Relaxed surfaces of Y3Ni2In3 (P-62m)

Miller indices refer to the conventional cell with roughly a = 7.5 Å, c = 3.6 Å. A slab's termination, or an adsorbate's site, needn't be the most stable one. Unless it was free, the lattice is the bulk crystal's, which may come from another functional.

A (11-21) slab (12 In, 8 Ni and 12 Y atoms), relaxed in r2SCAN with the first 16 atoms held:
32
Lattice="8.3128 0 0 -1.7712 8.1219 0 0 0 24.4823" pbc="T T F"
In 3.355 4.166 10.256
Y 1.412 1.753 10.733
In 6.717 0.478 10.999
In -0.964 6.664 10.999
Y 6.364 3.565 11.412
Y 2.127 6.977 11.412
Ni 4.156 1.72 11.62
Ni 0.795 4.427 11.62
In 4.945 6.14 12.862
Y 3.002 3.727 13.34
In 2.398 0.517 13.605
In -0.006 2.453 13.605
Y 5.489 0.829 14.018
Y -0.359 5.539 14.018
Ni 5.747 3.694 14.226
Ni 2.385 6.402 14.226
In 1.794 2.228 7.758
Y 6.423 7.974 8.23
In 5.813 4.772 8.46
In 3.424 6.696 8.46
Y 4.762 1.649 8.826
Y 0.596 5.004 8.826
Ni 7.56 2.519 8.988
Ni 0.85 7.923 8.988
In 6.474 8.039 15.659
Y 4.556 5.656 15.924
In 3.933 2.478 16.222
In 1.583 4.37 16.222
Ni 5.698 0.414 16.547
Y 7.065 2.881 16.475
Ni -0.809 5.655 16.547
Y 1.31 7.517 16.475

A (11-21) slab (12 In, 8 Ni and 12 Y atoms), relaxed in r2SCAN with the first 16 atoms held:
32
Lattice="8.3128 0 0 -1.7712 8.1219 0 0 0 24.4823" pbc="T T F"
In 1.794 2.228 6.508
Y 6.423 7.974 6.98
In 5.813 4.772 7.21
In 3.424 6.696 7.21
Y 4.762 1.649 7.576
Y 0.596 5.004 7.576
Ni 7.56 2.519 7.738
Ni 0.85 7.923 7.738
In 3.355 4.166 9.006
Y 1.412 1.753 9.483
In 6.717 0.478 9.749
In -0.964 6.664 9.749
Y 6.364 3.565 10.162
Y 2.127 6.977 10.162
Ni 4.156 1.72 10.37
Ni 0.795 4.427 10.37
In 4.991 6.196 11.714
Y 3.019 3.749 12.103
In 2.419 0.547 12.378
In 0.019 2.48 12.378
Y 5.512 0.884 12.741
Y -0.311 5.574 12.741
Ni 5.769 3.758 13.101
Ni 2.442 6.437 13.101
In 6.474 8.038 14.357
Y 4.575 5.68 14.762
In 3.962 2.498 14.984
In 1.597 4.403 14.984
Ni 5.695 0.416 15.269
Y 7.106 2.877 15.257
Ni -0.807 5.652 15.269
Y 1.296 7.556 15.257

A (11-21) slab (12 In, 8 Ni and 12 Y atoms), relaxed in r2SCAN with the first 16 atoms held:
32
Lattice="8.3128 0 0 -1.7712 8.1219 0 0 0 24.4823" pbc="T T F"
Ni 5.698 0.414 6.685
Ni -0.809 5.655 6.685
Y 7.065 2.881 6.758
Y 1.31 7.517 6.758
In 3.933 2.478 7.011
In 1.583 4.37 7.011
Y 4.556 5.656 7.309
In 6.474 8.039 7.574
Ni 5.747 3.694 9.006
Ni 2.385 6.402 9.006
Y 5.489 0.829 9.214
Y -0.359 5.539 9.214
In 2.398 0.517 9.627
In -0.006 2.453 9.627
Y 3.002 3.727 9.893
In 4.945 6.14 10.37
Ni 4.127 1.675 11.756
Y 6.343 3.489 11.813
Ni 0.757 4.389 11.756
Y 2.058 6.941 11.813
In 6.652 0.405 12.319
In -1.022 6.586 12.319
Y 1.356 1.683 12.423
In 3.328 4.133 13.023
Ni 7.565 2.506 14.231
Ni 0.836 7.926 14.231
Y 4.765 1.643 14.482
Y 0.59 5.005 14.482
In 5.808 4.767 14.757
In 3.42 6.691 14.757
Y 6.421 7.973 15.047
In 1.79 2.222 15.413

A (11-21) slab with O added as an adsorbate (12 In, 8 Ni, 1 O and 12 Y atoms), relaxed in r2SCAN with the first 16 atoms held:
33
Lattice="8.3128 0 0 -1.7712 8.1219 0 0 0 24.4823" pbc="T T F"
In 1.794 2.228 6.508
Y 6.423 7.974 6.98
In 5.813 4.772 7.21
In 3.424 6.696 7.21
Y 4.762 1.649 7.576
Y 0.596 5.004 7.576
Ni 7.56 2.519 7.738
Ni 0.85 7.923 7.738
In 3.355 4.166 9.006
Y 1.412 1.753 9.483
In 6.717 0.478 9.749
In -0.964 6.664 9.749
Y 6.364 3.565 10.162
Y 2.127 6.977 10.162
Ni 4.156 1.72 10.37
Ni 0.795 4.427 10.37
In 4.984 6.165 11.78
Y 2.999 3.78 12.087
In 2.436 0.569 12.379
In 0.019 2.503 12.465
Y 5.541 0.858 12.726
Y -0.313 5.611 12.755
Ni 5.737 3.686 12.97
Ni 2.469 6.457 13.054
In 6.457 8.031 14.388
In 3.838 2.384 14.846
In 1.539 4.37 14.931
Y 4.622 5.569 14.951
Ni 5.674 0.38 15.234
Y 1.31 7.483 15.272
Y 6.98 2.957 15.428
Ni -0.808 5.771 15.362
O 6.106 4.684 16.167

A (11-21) slab with O added as an adsorbate (12 In, 8 Ni, 1 O and 12 Y atoms), relaxed in r2SCAN with the first 16 atoms held:
33
Lattice="8.3128 0 0 -1.7712 8.1219 0 0 0 24.4823" pbc="T T F"
Ni 5.698 0.414 6.685
Ni -0.809 5.655 6.685
Y 7.065 2.881 6.758
Y 1.31 7.517 6.758
In 3.933 2.478 7.011
In 1.583 4.37 7.011
Y 4.556 5.656 7.309
In 6.474 8.039 7.574
Ni 5.747 3.694 9.006
Ni 2.385 6.402 9.006
Y 5.489 0.829 9.214
Y -0.359 5.539 9.214
In 2.398 0.517 9.627
In -0.006 2.453 9.627
Y 3.002 3.727 9.893
In 4.945 6.14 10.37
Ni 4.158 1.686 11.742
Y 6.332 3.541 11.813
Ni 0.784 4.422 11.782
Y 2.099 6.97 11.87
In 6.721 0.517 12.189
In -1.027 6.642 12.317
Y 1.399 1.69 12.426
In 3.333 4.093 12.988
Ni 7.651 2.603 14.106
Ni 0.895 7.971 14.247
Y 0.508 5.02 14.482
Y 4.871 1.671 14.624
In 5.674 4.92 14.688
Y 6.196 8.061 15.144
In 3.117 6.598 15.187
In 1.797 2.23 15.386
O 6.02 0.306 15.766
